Relaxed structures from a DFT study of these cases:
- tetrakis(dimethylamido)hafnium adsorbed on a full inhibitor layer of butyl(dimethylamino)dimethylsilane (bound by SiMe2(nBu)(NMe2) → SiC8H20N* + ½ H2; 2.0 per nm²) on bare W(110)
- the reaction Hf(NMe2)4 → C8H23HfN4* + H* (by C-H scission; Hf(NMe2)4 = tetrakis(dimethylamido)hafnium) at a full inhibitor layer of butyl(dimethylamino)dimethylsilane (bound by SiMe2(nBu)(NMe2) → SiC8H20N* + ½ H2; 2.0 per nm²) on bare W(110)
- the reaction Hf(NMe2)4 → Hf(NMe2)3* + NMe2* (Hf(NMe2)4 = tetrakis(dimethylamido)hafnium) at a full inhibitor layer of butyl(dimethylamino)dimethylsilane (bound by SiMe2(nBu)(NMe2) → SiC8H20N* + ½ H2; 2.0 per nm²) on bare W(110)
- the reaction [C8H20NSi]* + Hf(NMe2)4 → NMe2* + [C8H20NSi]Hf(NMe2)3* (Hf(NMe2)4 = tetrakis(dimethylamido)hafnium) at a full inhibitor layer of butyl(dimethylamino)dimethylsilane (bound by SiMe2(nBu)(NMe2) → SiC8H20N* + ½ H2; 2.0 per nm²) on bare W(110)
- tetrakis(dimethylamido)hafnium adsorbed on a full inhibitor layer of butyl(dimethylamino)dimethylsilane (bound by SiMe2(nBu)(NMe2) → SiC8H20N* + ½ H2; 2.0 per nm²), less one molecule per cell, on bare W(110)
- the reaction Hf(NMe2)4 → Hf(NMe2)3* + NMe2* (Hf(NMe2)4 = tetrakis(dimethylamido)hafnium) at a full inhibitor layer of butyl(dimethylamino)dimethylsilane (bound by SiMe2(nBu)(NMe2) → SiC8H20N* + ½ H2; 2.0 per nm²), less one molecule per cell, on bare W(110)
- the reaction Hf(NMe2)4 → C8H23HfN4* + H* (by C-H scission; Hf(NMe2)4 = tetrakis(dimethylamido)hafnium) at a full inhibitor layer of butyl(dimethylamino)dimethylsilane (bound by SiMe2(nBu)(NMe2) → SiC8H20N* + ½ H2; 2.0 per nm²), less one molecule per cell, on bare W(110)
- the reaction [C8H20NSi]* + Hf(NMe2)4 → NMe2* + [C8H20NSi]Hf(NMe2)3* (Hf(NMe2)4 = tetrakis(dimethylamido)hafnium) at a full inhibitor layer of butyl(dimethylamino)dimethylsilane (bound by SiMe2(nBu)(NMe2) → SiC8H20N* + ½ H2; 2.0 per nm²), less one molecule per cell, on bare W(110)

They can include metastable forms and reference structures, such as a clean host or a free molecule. Learned potentials proposed many of the starting structures, and made any amorphous part.

A slab (C32H84HfN7Si3W84), relaxed in r2SCAN+rVV10 with the first 42 atoms held:
211
Lattice="12.9382 0 0 -5.9863 11.47 0 0 0 30" pbc="T T F"
W 3.862 0.273 6
W 11.586 0.819 6
W 6.373 1.365 6
W 1.159 1.912 6
W 8.883 2.458 6
W 3.669 3.004 6
W -1.545 3.55 6
W 6.179 4.096 6
W 0.965 4.643 6
W 8.69 5.189 6
W 3.476 5.735 6
W -1.738 6.281 6
W 5.986 6.827 6
W 0.772 7.374 6
W 8.497 7.92 6
W 3.283 8.466 6
W -1.931 9.012 6
W 5.793 9.558 6
W 0.579 10.104 6
W -4.635 10.651 6
W 3.09 11.197 6
W 0 0 8.235
W 7.724 0.546 8.235
W 2.51 1.092 8.235
W 10.235 1.639 8.235
W 5.021 2.185 8.235
W -0.193 2.731 8.235
W 7.531 3.277 8.235
W 2.317 3.823 8.235
W 10.042 4.37 8.235
W 4.828 4.916 8.235
W -0.386 5.462 8.235
W 7.338 6.008 8.235
W 2.124 6.554 8.235
W -3.09 7.101 8.235
W 4.635 7.647 8.235
W -0.579 8.193 8.235
W 7.145 8.739 8.235
W 1.931 9.285 8.235
W -3.283 9.832 8.235
W 4.441 10.378 8.235
W -0.772 10.924 8.235
W 3.847 0.262 10.475
W 11.578 0.815 10.462
W 6.369 1.365 10.452
W 1.155 1.906 10.466
W 8.885 2.489 10.466
W 3.669 3.01 10.475
W -1.546 3.562 10.462
W 6.183 4.091 10.468
W 0.964 4.652 10.477
W 8.694 5.208 10.47
W 3.482 5.74 10.486
W -1.734 6.276 10.504
W 5.982 6.815 10.48
W 0.77 7.373 10.464
W 8.504 7.929 10.48
W 3.289 8.468 10.498
W -1.935 9.007 10.478
W 5.794 9.544 10.487
W 0.574 10.091 10.468
W -4.635 10.655 10.458
W 3.092 11.195 10.451
W 10.208 1.658 12.545
W 7.694 0.56 12.59
W 5 2.156 12.624
W -0.164 2.728 12.626
W 7.527 3.267 12.588
W 2.335 3.826 12.621
W -0.343 5.458 12.613
W 7.341 6.04 12.624
W 7.111 8.736 12.622
W 1.946 9.346 12.584
W -0.806 10.929 12.601
W 6.937 11.461 12.607
W 2.502 1.086 12.656
W 4.854 4.848 12.714
W 2.191 6.533 12.698
W -3.098 7.119 12.671
W 4.634 7.68 12.689
W -0.537 8.217 12.722
W -3.26 9.815 12.715
W 4.451 10.417 12.784
W 10.062 4.38 12.869
H 8.279 4.602 13.693
C 0.322 1.146 14.47
C 3.285 6.987 14.621
H -2.849 7.541 14.65
C -3.264 8.61 14.635
H 9.965 1.656 14.716
H -0.047 2.207 14.666
H 4.388 7.301 14.681
H 1.347 1.161 14.902
H 8.652 0.478 15.024
H 1.998 3.48 15.031
H 1.598 8.856 15.016
C 10.401 4.104 15.126
N 4.934 4.688 15.117
H -4.226 8.484 15.136
N -0.444 8.474 15.141
N 4.604 11.113 15.123
H 4.21 2.693 15.228
H 5.98 2.863 15.227
H 2.837 7.78 15.217
H 0.625 10.308 15.205
H 4.79 0.155 15.298
C 9.67 0.773 15.309
H 10.84 3.119 15.272
H -1.682 4.781 15.296
H 7.005 4.886 15.272
H 0.635 6.677 15.274
H 8.605 6.132 15.396
H 6.137 6.431 15.381
H -1.101 6.501 15.496
C 0.724 9.274 15.524
C 5.042 3.299 15.597
H 3.071 9.807 15.649
Si 12.258 0.131 15.715
C 6.117 5.379 15.672
Si 3.426 5.483 15.698
C -0.248 7.133 15.731
H 6.758 9.173 15.825
Si -1.949 9.255 15.798
C 2.087 4.189 15.871
H 4.686 9.142 15.908
H -4.784 10.185 15.862
H 1.1 4.637 16.003
C 4.076 10.037 15.988
H 2.882 1.11 16.085
N 9.424 4.333 16.181
C -1.578 11.071 16.167
C 9.111 5.739 16.292
C 7.166 10.066 16.313
H 9.654 1.122 16.351
H -2.92 6.333 16.431
H 0.907 9.23 16.61
H 5.057 3.274 16.696
C 3.27 0.403 16.826
H 2.312 3.591 16.763
H 6.15 5.287 16.765
H -0.117 7.183 16.818
H 7.065 1.589 16.949
H 11.676 2.256 16.93
H -0.742 11.002 16.876
H 4.022 10.361 17.035
H 8.44 5.951 17.14
H -3.56 11.234 17.091
C 12.066 1.273 17.201
H 7.779 0.016 17.308
H 2.18 7.605 17.384
H -1.157 4.679 17.533
C 3.715 6.096 17.466
H 4.56 6.794 17.46
H 0.138 1.436 17.595
C -2.119 8.645 17.585
H -2.442 7.615 17.724
C 7.486 0.978 17.759
C 7.342 9.834 17.822
H 4.571 1.761 17.879
H 11.454 0.877 18.013
Hf 8.878 3.638 18.033
H 8.088 9.043 17.959
C 3.674 1.172 18.086
H 4.015 5.263 18.116
H 1.652 6.117 18.137
C 2.502 6.808 18.064
H -1.151 8.757 18.087
H -2.815 9.288 18.123
H 5.708 8.496 18.217
H 2.883 1.893 18.33
H -5.169 10.73 18.288
N 8.601 1.638 18.401
H 6.671 0.762 18.469
H 5.325 10.179 18.512
C -1.178 4.692 18.626
C 6.113 9.431 18.621
H -0.34 4.073 18.985
N 7.306 4.516 19.046
H -0.983 5.725 18.958
H 8.016 6.505 19.041
N 10.489 4.209 19.118
H 6.251 6.357 19.148
H -1.276 11.027 19.119
H 3.501 11.312 19.092
C 3.924 0.293 19.305
H 1.334 9.055 19.255
H 6.346 2.678 19.436
H 5.265 4.08 19.438
C 2.758 7.431 19.432
H 3.635 8.084 19.363
C 9.144 0.823 19.463
C 7.205 5.899 19.455
H -2.964 11.212 19.586
C 6.277 3.733 19.705
H 9.994 1.319 19.937
C 1.563 8.229 19.937
H 0.67 7.602 20.006
H 3.019 6.643 20.148
C 6.435 9.271 20.101
H 8.391 0.613 20.239
H 4.23 0.893 20.165
H 7.257 8.568 20.252
H 6.738 10.229 20.533
C 10.43 4.234 20.567
H 7.263 5.996 20.552
H 5.575 8.907 20.667
H 6.354 3.804 20.802
H 9.448 3.907 20.92
H 1.746 8.66 20.923
H -1.751 3.574 21.016
H -2.331 5.247 20.96

A slab (C32H84HfN7Si3W84), relaxed in r2SCAN+rVV10 with the first 42 atoms held:
211
Lattice="12.9382 0 0 -5.9863 11.47 0 0 0 30" pbc="T T F"
W 3.862 0.273 6
W 11.586 0.819 6
W 6.373 1.365 6
W 1.159 1.912 6
W 8.883 2.458 6
W 3.669 3.004 6
W -1.545 3.55 6
W 6.179 4.096 6
W 0.965 4.643 6
W 8.69 5.189 6
W 3.476 5.735 6
W -1.738 6.281 6
W 5.986 6.827 6
W 0.772 7.374 6
W 8.497 7.92 6
W 3.283 8.466 6
W -1.931 9.012 6
W 5.793 9.558 6
W 0.579 10.104 6
W -4.635 10.651 6
W 3.09 11.197 6
W 0 0 8.235
W 7.724 0.546 8.235
W 2.51 1.092 8.235
W 10.235 1.639 8.235
W 5.021 2.185 8.235
W -0.193 2.731 8.235
W 7.531 3.277 8.235
W 2.317 3.823 8.235
W 10.042 4.37 8.235
W 4.828 4.916 8.235
W -0.386 5.462 8.235
W 7.338 6.008 8.235
W 2.124 6.554 8.235
W -3.09 7.101 8.235
W 4.635 7.647 8.235
W -0.579 8.193 8.235
W 7.145 8.739 8.235
W 1.931 9.285 8.235
W -3.283 9.832 8.235
W 4.441 10.378 8.235
W -0.772 10.924 8.235
W 3.849 0.263 10.476
W 11.579 0.816 10.468
W 6.371 1.364 10.455
W 1.155 1.905 10.467
W 8.886 2.486 10.47
W 3.67 3.009 10.477
W -1.546 3.561 10.459
W 6.183 4.089 10.47
W 0.963 4.651 10.473
W 8.692 5.206 10.467
W 3.483 5.74 10.483
W -1.732 6.275 10.496
W 5.981 6.814 10.477
W 0.771 7.374 10.462
W 8.502 7.929 10.474
W 3.29 8.47 10.494
W -1.935 9.006 10.478
W 5.796 9.546 10.49
W 0.575 10.09 10.469
W -4.634 10.656 10.465
W 3.093 11.196 10.451
W 7.696 0.557 12.595
W 10.21 1.659 12.553
W 4.998 2.158 12.632
W -0.163 2.729 12.627
W 7.52 3.265 12.593
W 2.332 3.833 12.614
W -0.347 5.463 12.606
W 7.328 6.034 12.618
W -3.101 7.113 12.649
W 7.116 8.735 12.626
W 1.949 9.345 12.58
W -0.808 10.928 12.6
W 6.945 11.464 12.622
W 2.501 1.09 12.667
W 4.837 4.855 12.723
W 2.181 6.535 12.689
W 4.633 7.684 12.679
W -0.543 8.229 12.732
W -3.258 9.812 12.712
W 4.46 10.421 12.788
W 10.056 4.38 12.854
H 8.273 4.612 13.68
C 0.372 1.161 14.48
C 3.234 7.065 14.597
H -2.989 7.461 14.616
C -3.363 8.546 14.599
H 0.001 2.228 14.663
H 4.326 7.411 14.675
H 9.9 1.605 14.782
H 1.398 1.193 14.92
H 8.66 0.355 15.06
C 10.372 4.093 15.102
N 4.874 4.753 15.125
H 2.744 7.867 15.149
H -4.35 8.452 15.068
N 4.65 11.091 15.147
H 5.849 2.888 15.19
H 10.803 3.105 15.239
H 1.964 3.575 15.158
H 0.718 6.839 15.242
N -0.511 8.536 15.165
H 1.505 9.104 15.224
H 0.397 10.457 15.25
H 4.081 2.786 15.337
H -1.707 4.769 15.276
H 6.946 4.884 15.278
H 8.514 6.089 15.349
H 6.131 6.462 15.341
C 9.656 0.7 15.362
H -0.986 6.502 15.515
C 4.958 3.368 15.624
C 0.55 9.447 15.624
Si 12.288 0.184 15.744
C 6.077 5.42 15.664
Si 3.389 5.591 15.717
C -0.184 7.207 15.731
H 3.183 9.708 15.674
H -2.972 11.423 15.677
H 4.72 0.069 15.797
Si -2.097 9.15 15.828
H 4.83 9.111 15.891
C 2.026 4.331 15.953
H 1.042 4.799 16.01
C 4.183 9.977 15.999
H 6.898 9.252 16.081
H -4.685 10.328 16.095
N 9.392 4.325 16.15
C 9.06 5.727 16.234
C -2.121 11.006 16.229
H -2.976 6.334 16.313
H 9.618 1.021 16.412
C 7.242 10.206 16.494
H 5.068 3.369 16.718
H 0.616 9.456 16.725
H 7 1.688 16.85
H 11.549 2.331 16.837
H 6.107 5.359 16.76
H -0.022 7.258 16.813
H 2.209 3.803 16.897
H 8.425 5.958 17.104
H 4.132 10.277 17.053
C 12.005 1.394 17.16
H 7.623 0.089 17.255
H 2.434 1.541 17.418
H 4.569 6.962 17.414
H 2.189 7.779 17.356
H -1.153 4.664 17.541
C 3.723 6.265 17.456
C -2.221 8.345 17.545
H 0.054 1.652 17.558
H 4.113 1.971 17.647
H -2.015 7.28 17.576
C 7.355 1.068 17.682
C -2.261 11.33 17.724
H 11.41 0.995 17.984
C 3.33 1.301 18.006
Hf 8.842 3.669 18.015
C 2.516 6.995 18.049
H -3.221 8.485 17.959
C 7.335 10.126 18.028
H 4.03 5.454 18.129
H 1.667 6.306 18.144
H -1.522 8.829 18.234
H -3.011 10.684 18.183
H -1.323 11.104 18.247
H 5.763 8.696 18.34
H -4.795 9.435 18.285
H 6.504 0.898 18.361
N 8.479 1.681 18.358
H -5.299 11.095 18.436
C -1.176 4.629 18.633
H 5.28 10.349 18.663
C 6.104 9.641 18.778
H -0.368 3.956 18.963
N 7.296 4.599 19.023
H -0.934 5.635 19.014
H 8.096 6.554 19.042
H 3.312 11.314 19.012
N 10.469 4.185 19.104
H 6.322 6.486 19.104
H 1.319 9.239 19.21
H 3.642 8.313 19.316
C 8.986 0.827 19.405
H 6.248 2.803 19.373
H 5.233 4.251 19.386
C 7.247 5.986 19.434
C 2.777 7.646 19.404
C 3.073 1.567 19.483
H 2.786 2.607 19.661
C 6.225 3.856 19.658
H 2.272 0.928 19.866
H 9.848 1.283 19.896
C 1.572 8.432 19.905
H 0.692 7.788 19.996
H 3.967 1.364 20.078
H 3.057 6.876 20.131
H 8.222 0.623 20.173
C 6.388 9.453 20.262
H 7.204 8.742 20.419
H 7.28 6.078 20.532
C 10.398 4.174 20.552
H 6.683 10.4 20.723
H 6.29 3.906 20.758
H 5.513 9.079 20.797
H 9.404 3.867 20.89
H 1.757 8.885 20.881
H -1.807 3.479 20.989
H -2.338 5.171 20.974

A slab (C32H84HfN7Si3W84), relaxed in r2SCAN+rVV10 with the first 42 atoms held:
211
Lattice="12.9382 0 0 -5.9863 11.47 0 0 0 30" pbc="T T F"
W 3.862 0.273 6
W 11.586 0.819 6
W 6.373 1.365 6
W 1.159 1.912 6
W 8.883 2.458 6
W 3.669 3.004 6
W -1.545 3.55 6
W 6.179 4.096 6
W 0.965 4.643 6
W 8.69 5.189 6
W 3.476 5.735 6
W -1.738 6.281 6
W 5.986 6.827 6
W 0.772 7.374 6
W 8.497 7.92 6
W 3.283 8.466 6
W -1.931 9.012 6
W 5.793 9.558 6
W 0.579 10.104 6
W -4.635 10.651 6
W 3.09 11.197 6
W 0 0 8.235
W 7.724 0.546 8.235
W 2.51 1.092 8.235
W 10.235 1.639 8.235
W 5.021 2.185 8.235
W -0.193 2.731 8.235
W 7.531 3.277 8.235
W 2.317 3.823 8.235
W 10.042 4.37 8.235
W 4.828 4.916 8.235
W -0.386 5.462 8.235
W 7.338 6.008 8.235
W 2.124 6.554 8.235
W -3.09 7.101 8.235
W 4.635 7.647 8.235
W -0.579 8.193 8.235
W 7.145 8.739 8.235
W 1.931 9.285 8.235
W -3.283 9.832 8.235
W 4.441 10.378 8.235
W -0.772 10.924 8.235
W -1.725 6.272 10.448
W 3.849 0.258 10.493
W 11.586 0.825 10.48
W 6.37 1.359 10.484
W 1.16 1.9 10.463
W 8.876 2.443 10.482
W 3.674 3.015 10.477
W -1.569 3.542 10.46
W 6.182 4.096 10.462
W 0.974 4.653 10.461
W 8.696 5.194 10.476
W 3.48 5.741 10.486
W 5.985 6.823 10.484
W 0.768 7.375 10.45
W 8.5 7.927 10.473
W 3.28 8.454 10.469
W -1.936 9.013 10.491
W 5.788 9.563 10.457
W 0.578 10.115 10.476
W -4.634 10.642 10.491
W 3.1 11.222 10.475
W 1.941 9.293 12.539
W 4.99 2.202 12.594
W -0.143 2.755 12.569
W 7.52 3.261 12.627
W 2.346 3.883 12.623
W 10.026 4.379 12.608
W -0.361 5.478 12.593
W 7.317 5.946 12.609
W -3.105 7.098 12.65
W -0.566 8.167 12.617
W 4.473 10.418 12.606
W 12.923 0.009 12.676
W 7.683 0.597 12.732
W 2.515 1.092 12.654
W 4.845 4.9 12.744
W 2.154 6.555 12.719
W 4.632 7.697 12.671
W 7.147 8.737 12.663
W -3.248 9.811 12.742
W -0.755 10.857 12.713
W 10.217 1.616 12.78
C 0.474 1.312 14.423
H 9.081 7.353 14.449
C -4.067 8.519 14.382
H 0.338 2.463 14.48
C 3.149 7.2 14.648
H 7.713 8.472 14.564
H 1.222 9.236 14.644
N 0.684 11.267 14.558
H 4.215 7.602 14.73
H 1.488 1.24 14.89
H 2.099 3.526 14.933
H 5.257 1.223 15.089
N 10.608 1.922 15.179
H -1.278 3.77 15.152
H 9.894 3.908 15.172
N 4.852 4.946 15.182
H 2.601 7.982 15.181
C 1.442 10.182 15.19
H 2.519 10.356 15.189
H 4.236 2.934 15.273
H 6.913 5.297 15.337
H 5.987 3.228 15.386
H 5.927 6.761 15.427
H -0.22 7.921 15.441
C 6.059 0.633 15.541
H 0.973 4.744 15.539
H 9.186 0.429 15.619
H 8.586 2.086 15.628
C 10.752 3.339 15.57
H 4.718 10.35 15.568
Si 12.075 0.957 15.676
C 4.999 3.591 15.701
C 1.968 4.322 15.686
Si 3.268 5.664 15.666
C 5.976 5.717 15.736
H -1.398 5.946 15.778
H -0.981 9.474 15.791
H 6.383 10.001 15.815
C 9.429 1.442 15.911
H 6.828 1.384 15.953
C -0.807 8.476 16.197
Si -3.544 8.62 16.2
H 1.127 9.983 16.221
C 5.588 10.677 16.153
H 5.631 0.035 16.381
N -2.048 7.818 16.468
H -4.337 10.904 16.545
H 8.012 6.638 16.61
H 10.759 3.45 16.663
H 1.998 3.819 16.659
C -1.882 6.397 16.657
H 4.914 3.609 16.813
H 5.991 5.65 16.832
H -2.842 5.902 16.798
H -2.618 10.86 16.832
H 9.585 1.482 17.002
C -3.548 10.312 17.025
H 0.103 2.759 17.131
C 8.151 7.581 17.134
H -0.181 8.552 17.103
H 7.179 8.072 17.181
C -0.283 1.752 17.297
H 3.269 2.101 17.28
H 5.326 8.37 17.395
C 3.335 6.06 17.525
H -1.255 6.187 17.539
H 1.672 7.439 17.462
H 8.718 3.258 17.638
H 0.532 1.15 17.707
H 8.229 4.952 17.674
C 5.349 10.495 17.654
H 1.202 5.793 17.792
H 4.099 6.8 17.76
H 3.766 9.035 17.773
Hf 6.306 1.868 17.975
C 1.968 6.543 18.023
C 4.831 9.113 18.026
H 4.648 11.249 18.031
H 11.879 1.806 18.066
H 3.613 5.149 18.074
H 8.478 7.365 18.155
H 6.286 10.676 18.19
C 8.251 4.028 18.259
C 3.27 2.117 18.371
H 0.314 10.487 18.382
C -3.804 10.181 18.535
H 2.469 1.451 18.698
H 3.006 3.132 18.706
N 6.919 3.626 18.674
H -4.699 9.574 18.702
H 2 10.079 18.726
H -2.331 8.637 18.811
N 4.547 1.682 18.915
N 7.483 0.646 19.036
C 1.155 10.702 19.05
H -4.04 11.154 18.982
H 8.911 4.192 19.124
H 6.222 5.583 19.051
C -2.644 9.561 19.308
H -1.785 10.239 19.255
H 0.059 8.001 19.423
C 6.297 4.603 19.542
C 1.901 6.856 19.515
C 5.069 8.784 19.494
H 2.559 7.701 19.739
H 4.747 7.773 19.75
H 6.134 8.865 19.732
H 9.448 0.363 19.751
H 5.292 4.283 19.819
H -0.174 6.311 19.846
C 8.543 0.94 19.979
H 8.796 1.999 19.958
C 0.487 7.169 19.989
H 2.3 6.002 20.078
H 4.535 9.479 20.149
H 0.86 10.373 20.057
C 4.44 1.402 20.338
H 3.68 0.636 20.532
H 6.885 4.741 20.46
H 5.394 1.053 20.737
H -3.803 8.534 20.82
C -2.998 9.272 20.76
H 4.148 2.304 20.895
H 8.24 0.679 21.003
H 0.465 7.437 21.047
H -2.144 8.878 21.314
H -3.347 10.172 21.276

A slab (C32H84HfN7Si3W84), relaxed in r2SCAN+rVV10 with the first 42 atoms held:
211
Lattice="12.9382 0 0 -5.9863 11.47 0 0 0 30" pbc="T T F"
W 3.862 0.273 6
W 11.586 0.819 6
W 6.373 1.365 6
W 1.159 1.912 6
W 8.883 2.458 6
W 3.669 3.004 6
W -1.545 3.55 6
W 6.179 4.096 6
W 0.965 4.643 6
W 8.69 5.189 6
W 3.476 5.735 6
W -1.738 6.281 6
W 5.986 6.827 6
W 0.772 7.374 6
W 8.497 7.92 6
W 3.283 8.466 6
W -1.931 9.012 6
W 5.793 9.558 6
W 0.579 10.104 6
W -4.635 10.651 6
W 3.09 11.197 6
W 0 0 8.235
W 7.724 0.546 8.235
W 2.51 1.092 8.235
W 10.235 1.639 8.235
W 5.021 2.185 8.235
W -0.193 2.731 8.235
W 7.531 3.277 8.235
W 2.317 3.823 8.235
W 10.042 4.37 8.235
W 4.828 4.916 8.235
W -0.386 5.462 8.235
W 7.338 6.008 8.235
W 2.124 6.554 8.235
W -3.09 7.101 8.235
W 4.635 7.647 8.235
W -0.579 8.193 8.235
W 7.145 8.739 8.235
W 1.931 9.285 8.235
W -3.283 9.832 8.235
W 4.441 10.378 8.235
W -0.772 10.924 8.235
W -1.726 6.271 10.45
W 3.844 0.256 10.49
W 11.588 0.827 10.482
W 6.366 1.356 10.48
W 1.155 1.897 10.469
W 8.878 2.447 10.474
W 3.676 3.019 10.473
W -1.566 3.542 10.469
W 6.181 4.095 10.458
W 0.972 4.648 10.463
W 8.696 5.198 10.475
W 3.48 5.741 10.485
W 5.987 6.823 10.481
W 0.77 7.375 10.456
W 8.5 7.927 10.476
W 3.28 8.454 10.468
W -1.936 9.011 10.491
W 5.791 9.569 10.457
W 0.577 10.112 10.48
W -4.637 10.634 10.49
W 3.099 11.223 10.476
W 2.537 1.085 12.619
W 4.994 2.205 12.595
W -0.134 2.747 12.599
W 7.512 3.266 12.604
W 2.34 3.862 12.623
W 10.029 4.383 12.613
W -0.358 5.472 12.6
W 7.307 5.954 12.606
W -0.569 8.155 12.625
W 1.945 9.284 12.551
W 4.478 10.427 12.601
W 12.922 0.024 12.706
W 7.67 0.612 12.721
W 4.83 4.895 12.749
W 2.156 6.54 12.713
W -3.106 7.106 12.652
W 4.637 7.698 12.651
W 7.144 8.751 12.667
W -3.252 9.81 12.746
W -0.736 10.84 12.72
W 10.197 1.629 12.761
C -4.085 8.497 14.402
C 0.277 1.296 14.527
H 9.096 7.346 14.483
H 2.349 9.972 14.528
N 0.63 11.247 14.485
H 0.22 2.453 14.559
C 3.182 7.24 14.587
H 7.693 8.439 14.559
H 4.23 7.705 14.67
H 1.261 1.179 15.02
H 9.776 3.992 15.025
N 4.917 4.987 15.128
H 7.008 5.303 15.111
H 2.601 8.009 15.102
C 1.395 10.154 15.097
H 5.195 1.168 15.164
N 10.418 1.98 15.152
H 2.035 3.708 15.242
H -1.393 3.791 15.173
H 0.839 9.23 15.213
H 5.981 3.196 15.322
H 8.347 2.191 15.365
H 4.215 3.005 15.386
H 6.041 6.784 15.362
H -0.508 7.833 15.357
H 4.523 10.429 15.372
C 10.584 3.403 15.505
C 5.976 0.532 15.572
H 8.934 0.542 15.587
C 6.106 5.722 15.597
Si 11.834 0.992 15.75
C 5.051 3.635 15.693
Si 3.402 5.787 15.712
C 9.15 1.584 15.792
H 1.073 5.006 15.927
H -1.746 5.905 15.917
H -1.073 9.431 15.882
C 2.051 4.519 15.981
H 6.692 1.143 16.14
H 6.052 10.022 16.056
H 1.785 10.442 16.086
C -0.935 8.401 16.209
Si -3.643 8.686 16.25
C 5.223 10.731 16.164
H -2.771 11.021 16.318
H -0.487 11.314 16.281
H -4.497 10.914 16.458
H 10.476 3.55 16.589
N -2.188 7.839 16.622
H 6.232 5.579 16.687
H 5.112 3.689 16.795
C -2.074 6.413 16.836
C -3.565 10.468 16.832
H 9.178 1.758 16.878
H 2.167 4.066 16.974
H 7.939 6.748 17.029
H -0.191 8.387 17.021
H 6.983 8.222 17.078
H -0.222 2.828 17.193
H -3.024 5.978 17.151
C 7.979 7.814 17.254
H 2.182 8.017 17.274
C -0.508 1.786 17.359
C 3.689 6.483 17.452
H 4.528 7.192 17.452
H 3.8 9.824 17.537
H -1.328 6.204 17.618
C 4.573 10.603 17.556
H 0.393 1.262 17.691
H 10.033 0.055 17.818
H 1.567 6.519 17.929
C 2.43 7.196 17.959
H 3.566 2.429 18.127
H 3.965 5.668 18.136
H 11.713 1.755 18.183
H 8.199 7.902 18.322
H 5.242 1.953 18.386
C -3.478 10.645 18.355
H 6.512 10.799 18.48
H 2.31 0.221 18.622
H 5.801 9.215 18.645
H -1.342 10.848 18.554
H -1.918 9.199 18.653
C 5.567 10.284 18.673
H -4.275 10.067 18.84
C 4.334 2.296 18.903
H 9.73 2.419 18.862
H 8.082 0.52 18.99
H 1.276 9.494 19.048
C -2.144 10.222 18.966
C 2.557 7.773 19.365
H 3.486 8.35 19.425
H 9.248 3.995 19.475
H 4.007 1.489 19.569
N 4.583 3.525 19.638
Hf 6.523 4.048 19.563
H 2.61 4.28 19.565
N 7.781 2.491 19.685
C 9.17 2.914 19.666
H 0.435 8.093 19.704
C 1.373 8.654 19.744
C 7.637 1.062 19.837
H 6.583 0.783 19.903
H 5.217 6.416 19.907
H 10.919 0.285 20.127
H 2.66 6.955 20.086
H 6.442 7.661 20.116
C 5.058 10.672 20.054
C 3.393 4.015 20.292
H 4.086 10.22 20.266
C 6.063 6.72 20.538
C -2.147 10.297 20.486
H 9.682 2.701 20.616
N 7.094 5.696 20.562
H 8.136 0.704 20.748
H 1.474 9.065 20.751
H 5.75 10.363 20.841
H -2.397 11.299 20.846
H 3.615 4.902 20.887
H 8.711 7.003 20.913
H -2.892 9.613 20.901
H -1.177 10.024 20.907
H 2.971 3.255 20.964
C 8.241 6.104 21.337
H 8.991 5.313 21.37
H 5.668 6.932 21.543
H 7.961 6.341 22.373
